Relaxed structures: P41212 Ti5Si4(001) on I4/mmm Ba2ZrO4(001)

2 cells of Ti5Si4(001) on 5 of Ba2ZrO4(001), with [1-10] along [2-10]; the film is strained by −1.0% and −1.0% in the plane and +0.6% along its normal. The learned potential PET-MAD placed the film on the substrate, for up to three pairs of terminations. DFT then relaxed up to 6 Å on each side of the interface, with the rest of the substrate held and the rest of the film rigid, and the same atoms of each slab alone.

The strained slab of P41212 Ti5Si4(001) alone (32 Si and 40 Ti atoms), relaxed in r2SCAN+rVV10:
72
Lattice="4.1816 8.3632 0 -8.3632 4.1816 0 0 0 25.6" pbc="T T F"
Ti -3.216 3.372 7.056
Ti -5.307 9.644 7.056
Si -0.738 3.73 7.491
Si -2.828 10.003 7.491
Ti -6.648 6.892 7.661
Ti -0.376 8.983 7.661
Si -4.379 5.588 7.792
Si 1.893 7.678 7.792
Ti -5.682 3.559 8.394
Ti 0.591 5.65 8.394
Ti -1.487 1.529 8.505
Ti -3.577 7.801 8.505
Si -7.551 5.085 9.144
Si -1.279 7.176 9.144
Si -3.746 2.305 9.26
Si -5.837 8.577 9.26
Ti -2.522 4.687 9.477
Ti -4.613 10.959 9.477
Ti 0.214 3.332 9.984
Ti -1.877 9.604 9.984
Ti -5.451 6.19 10.421
Ti 0.821 8.281 10.421
Si -6.667 3.632 10.772
Si -0.395 5.723 10.772
Si -2.088 2.379 10.937
Si -4.179 8.652 10.937
Ti -0.175 0.974 11.498
Ti -2.266 7.246 11.498
Ti -4.398 3.056 11.583
Ti 1.874 5.147 11.583
Si -3.71 5.325 12.116
Si 2.563 7.415 12.116
Si 1.268 2.826 12.279
Si -0.822 9.099 12.279
Ti -1.216 4.078 12.663
Ti -3.307 10.351 12.663
Ti -6.134 4.703 13.06
Ti 0.139 6.794 13.06
Ti -4.754 7.447 13.451
Ti 1.518 9.538 13.451
Si -2.271 6.201 13.816
Si 4.001 8.292 13.816
Si 1.123 4.494 13.999
Si -0.968 10.766 13.999
Ti -3.776 4.329 14.538
Ti 2.497 6.42 14.538
Ti 0.414 2.193 14.584
Ti -1.677 8.466 14.584
Si -1.846 2.884 15.197
Si -3.936 9.157 15.197
Si -5.595 5.808 15.322
Si 0.678 7.899 15.322
Ti -0.635 5.396 15.652
Ti -2.726 11.669 15.652
Ti -3.316 6.74 16.095
Ti 2.957 8.83 16.095
Ti -6.043 8.111 16.612
Ti 0.229 10.201 16.612
Si -2.768 4.281 16.882
Si -7.289 5.676 16.943
Si -1.017 7.766 16.943
Si -4.859 10.553 16.882
Ti -0.856 2.854 17.61
Ti -2.946 9.127 17.61
Ti -4.983 5.001 17.673
Ti 1.289 7.091 17.673
Si 0.41 4.868 18.15
Si -1.681 11.14 18.15
Ti -1.873 5.998 18.439
Ti -3.964 12.27 18.439
Si -4.173 7.178 18.533
Si 2.1 9.269 18.533

The interface (30 Ba, 60 O, 32 Si, 40 Ti and 15 Zr atoms), relaxed in r2SCAN+rVV10:
177
Lattice="4.1816 8.3632 0 -8.3632 4.1816 0 0 0 46.08" pbc="T T F"
O -4.193 4.186 7.139
O -0.012 4.186 7.139
O -4.193 8.367 7.139
O -0.012 8.367 7.139
O 4.17 8.367 7.139
Ba -2.087 2.093 7.257
Ba -6.269 6.275 7.257
Ba -2.087 6.275 7.257
Ba 2.094 6.275 7.257
Ba -2.087 10.457 7.257
Zr -0.003 0.002 9.203
O -4.188 2.093 9.209
O -0.007 2.093 9.209
O -6.277 4.179 9.207
Zr -4.185 4.184 9.203
O -2.095 4.179 9.207
Zr -0.003 4.184 9.203
O 2.086 4.179 9.207
O -4.188 6.275 9.209
O -0.007 6.275 9.209
Zr -4.185 8.366 9.203
O -2.095 8.36 9.207
Zr -0.003 8.366 9.203
O 2.086 8.36 9.207
O -4.188 10.457 9.209
Ba -2.094 2.091 11.212
Ba -6.276 6.273 11.212
Ba -2.094 6.273 11.212
Ba 2.088 6.273 11.212
Ba -2.094 10.454 11.212
O -0.005 0.008 11.354
O -4.187 4.19 11.354
O -0.005 4.19 11.354
O -4.187 8.371 11.354
O -0.005 8.371 11.354
O -2.091 2.091 13.816
O -6.272 6.272 13.816
O -2.091 6.272 13.816
O 2.091 6.272 13.816
O -2.091 10.454 13.816
Ba 0 0 13.953
Ba -4.182 4.182 13.953
Ba 0 4.182 13.953
Ba -4.182 8.363 13.953
Ba 0 8.363 13.953
O -4.182 2.091 15.935
Zr -2.091 2.091 15.935
O 0 2.091 15.935
O -6.272 4.182 15.935
O -2.091 4.182 15.935
O 2.091 4.182 15.935
Zr -6.272 6.272 15.935
O -4.182 6.272 15.935
Zr -2.091 6.272 15.935
O 0 6.272 15.935
Zr 2.091 6.272 15.935
O -2.091 8.363 15.935
O 2.091 8.363 15.935
O -4.182 10.454 15.935
Zr -2.091 10.454 15.935
Ba 0 0 17.918
Ba -4.182 4.182 17.918
Ba 0 4.182 17.918
Ba -4.182 8.363 17.918
Ba 0 8.363 17.918
O -2.091 2.091 18.054
O -6.272 6.272 18.054
O -2.091 6.272 18.054
O 2.091 6.272 18.054
O -2.091 10.454 18.054
O 0.073 0.163 20.488
O -4.259 8.204 20.488
O 0.005 8.387 20.473
O -0.211 4.122 20.624
O -3.949 4.22 20.609
Ba -2.081 1.989 20.665
Ba -6.277 6.279 20.71
Ba 2.121 6.289 20.701
Ba -2.104 6.374 20.668
Ba -2.119 10.421 20.694
O -4.183 10.453 22.46
O -4.165 2.104 22.647
O -6.179 4.179 22.628
Zr -4.101 4.158 22.582
Zr -0.073 4.206 22.602
O -0.018 6.26 22.597
O -2.112 8.358 22.557
Zr 0.002 8.352 22.642
O 2.118 8.36 22.564
Zr -8.331 4.239 22.665
O 1.999 4.194 22.661
Zr -4.226 8.303 22.683
O 0.042 2.153 22.826
O -4.216 6.204 22.809
O -2.092 4.172 23.192
Ba -2.264 10.36 24.533
Ba 2.321 6.394 24.624
O -4.237 8.433 24.638
O 0.023 8.357 24.635
O -4.088 12.465 24.633
Ba -6.256 6.162 24.858
Ba -2.352 1.839 25.072
Ba -1.884 6.582 25.114
O -4.697 3.562 25.568
O 0.383 5.062 25.584
Ti 0.783 5.068 27.346
Ti -5.018 3.41 27.359
Si -2.185 9.24 27.547
Si -0.191 2.689 27.593
Si -3.999 5.635 27.913
Si 2.127 7.459 27.878
Ti -2.027 4.217 28.412
Ti -0.036 8.415 28.432
Ti -4.11 10.541 28.364
Ti -6.278 6.361 28.498
Si -5.625 8.658 29.033
Si -3.494 2.303 29.056
Si -6.907 4.044 29.128
Si -0.699 6.137 29.143
Ti -1.043 1.017 29.491
Ti -3.105 7.415 29.486
Ti 0.326 3.811 29.96
Ti -1.746 10.109 29.955
Ti -4.578 4.413 30.402
Ti 1.645 6.506 30.407
Si -2.056 3.185 30.72
Si -4.168 9.499 30.703
Si -0.804 7.782 30.849
Si -7.071 5.685 30.863
Ti -5.672 7.61 31.429
Ti 0.593 9.687 31.448
Ti -1.475 5.466 31.499
Ti -3.554 11.747 31.499
Si -3.735 6.188 32.048
Si 2.539 8.27 32.044
Si -5.423 2.783 32.232
Si 0.846 4.869 32.231
Ti -0.404 2.381 32.592
Ti -2.501 8.658 32.583
Ti -3.121 3.744 33
Ti -5.212 10.017 33
Ti -5.863 5.122 33.39
Ti 0.41 7.213 33.39
Si -2.527 1.336 33.769
Si -4.618 7.609 33.769
Si -0.819 4.725 33.937
Si -2.91 10.998 33.937
Ti 1.482 4.029 34.541
Ti -2.744 6.101 34.459
Ti 3.528 8.192 34.459
Ti -0.609 10.302 34.541
Si 0.78 1.77 35.108
Si -1.311 8.042 35.108
Si -4.217 4.287 35.268
Si 2.056 6.378 35.268
Ti -1.724 3.001 35.623
Ti -3.815 9.273 35.623
Ti -5.172 6.558 36.058
Ti 1.1 8.649 36.058
Ti -6.54 3.846 36.527
Ti -0.268 5.937 36.527
Si -0.612 0.838 36.778
Si -2.703 7.111 36.778
Si -4.052 2.586 36.902
Si 2.221 4.677 36.902
Ti 0.763 2.791 37.537
Ti -1.328 9.063 37.537
Ti -3.457 4.924 37.626
Ti 2.816 7.015 37.626
Si -1.214 4.108 38.208
Si -3.305 10.38 38.208
Ti -2.247 1.702 38.4
Ti -4.338 7.974 38.4
Si -5.697 5.664 38.519
Si 0.575 7.755 38.519
Ti -7.906 4.479 38.983
Ti -1.633 6.57 38.983

The strained slab of P41212 Ti5Si4(001) alone (32 Si and 40 Ti atoms), relaxed in r2SCAN+rVV10:
72
Lattice="4.1816 8.3632 0 -8.3632 4.1816 0 0 0 25.6" pbc="T T F"
Si -0.123 2.958 6.997
Si -2.214 9.231 6.997
Ti -5.261 3.201 7.149
Ti 1.012 5.292 7.149
Si -4.109 5.479 7.423
Si 2.164 7.57 7.423
Ti -2.042 4.247 7.9
Ti -4.133 10.519 7.9
Ti -6.334 6.352 7.964
Ti -0.062 8.443 7.963
Si -3.482 2.32 8.627
Si -5.573 8.593 8.627
Si -7.001 4.068 8.718
Si -0.729 6.159 8.718
Ti -1.03 1.122 8.956
Ti -3.121 7.394 8.956
Ti 0.333 3.854 9.479
Ti -1.758 10.126 9.479
Ti -4.622 4.418 9.954
Ti 1.65 6.509 9.954
Si -2.061 3.226 10.259
Si -4.151 9.499 10.259
Si -7.091 5.72 10.397
Si -0.819 7.81 10.397
Ti -5.683 7.621 11.002
Ti 0.59 9.712 11.002
Ti -1.484 5.495 11.067
Ti -3.575 11.767 11.067
Si -3.748 6.199 11.585
Si 2.525 8.29 11.585
Si -5.44 2.789 11.778
Si 0.832 4.88 11.778
Ti -0.414 2.404 12.14
Ti -2.505 8.676 12.14
Ti -3.13 3.757 12.549
Ti -5.221 10.03 12.549
Ti -5.872 5.135 12.939
Ti 0.4 7.226 12.939
Si -2.537 1.349 13.318
Si -4.628 7.622 13.318
Si -0.828 4.738 13.486
Si -2.919 11.011 13.486
Ti -2.754 6.115 14.008
Ti 3.519 8.206 14.008
Ti 1.473 4.042 14.09
Ti -0.618 10.315 14.09
Si 0.77 1.783 14.657
Si -1.32 8.056 14.657
Si -4.226 4.3 14.817
Si 2.046 6.391 14.817
Ti -1.734 3.014 15.172
Ti -3.824 9.286 15.172
Ti -5.182 6.571 15.607
Ti 1.091 8.662 15.607
Ti -6.55 3.859 16.076
Ti -0.277 5.95 16.076
Si -0.622 0.852 16.327
Si -2.713 7.124 16.327
Si -4.061 2.599 16.451
Si 2.211 4.69 16.451
Ti 0.754 2.804 17.086
Ti -1.337 9.076 17.086
Ti -3.466 4.937 17.175
Ti 2.806 7.028 17.175
Si -1.224 4.121 17.756
Si -3.314 10.394 17.756
Ti -2.256 1.715 17.949
Ti -4.347 7.988 17.949
Si -5.707 5.677 18.068
Si 0.566 7.768 18.068
Ti -7.915 4.492 18.532
Ti -1.643 6.583 18.532

The strained slab of P41212 Ti5Si4(001) alone (32 Si and 40 Ti atoms), relaxed in r2SCAN+rVV10:
72
Lattice="4.1816 8.3632 0 -8.3632 4.1816 0 0 0 25.6" pbc="T T F"
Si -2.221 3.116 6.907
Si -4.312 9.388 6.907
Ti -4.452 4.303 7.625
Ti 1.821 6.394 7.625
Ti 0.354 3.724 7.666
Ti -1.737 9.997 7.666
Si -6.891 3.891 8.303
Si -0.618 5.982 8.303
Ti -1.034 1.132 8.367
Ti -3.125 7.405 8.367
Si -3.498 2.123 8.621
Si -5.589 8.395 8.621
Ti -6.3 6.138 9.214
Ti -0.028 8.229 9.214
Ti -2.054 4.12 9.293
Ti -4.145 10.392 9.293
Si -3.971 5.525 9.853
Si 2.301 7.615 9.853
Si -0.111 2.739 10.001
Si -2.202 9.011 10.001
Ti -5.177 3.076 10.358
Ti 1.095 5.167 10.358
Ti -7.938 4.44 10.731
Ti -1.665 6.531 10.731
Ti -2.277 1.613 11.153
Ti -4.367 7.885 11.153
Si -5.649 5.382 11.547
Si 0.623 7.473 11.547
Si -1.038 4.115 11.713
Si -3.129 10.387 11.713
Ti 0.888 2.674 12.324
Ti -3.308 4.8 12.256
Ti 2.964 6.891 12.256
Ti -1.202 8.946 12.324
Si -3.989 2.493 12.882
Si 2.283 4.583 12.882
Si -0.621 0.8 13.046
Si -2.712 7.073 13.046
Ti -6.464 3.743 13.422
Ti -0.192 5.834 13.422
Ti -5.104 6.463 13.809
Ti 1.169 8.554 13.809
Ti -1.651 2.926 14.212
Ti -3.742 9.198 14.212
Si -4.119 4.172 14.577
Si 2.154 6.263 14.577
Si 0.815 1.696 14.732
Si -1.276 7.969 14.732
Ti 1.542 3.951 15.317
Ti -0.549 10.224 15.317
Ti -2.69 6.013 15.375
Ti 3.582 8.104 15.375
Si -0.774 4.613 15.973
Si -2.864 10.885 15.973
Si -2.457 1.268 16.103
Si -4.548 7.54 16.103
Ti -5.781 5.008 16.338
Ti 0.492 7.099 16.338
Ti -3.039 3.648 16.897
Ti -5.13 9.92 16.897
Ti -0.291 2.293 17.182
Ti -2.382 8.566 17.182
Si -5.379 2.764 17.709
Si 0.893 4.855 17.709
Si -3.767 6.021 17.791
Si 2.506 8.111 17.791
Ti -1.454 5.418 18.326
Ti -3.544 11.69 18.326
Ti -5.614 7.602 18.395
Ti 0.659 9.693 18.395
Si -6.791 5.521 18.708
Si -0.518 7.612 18.708
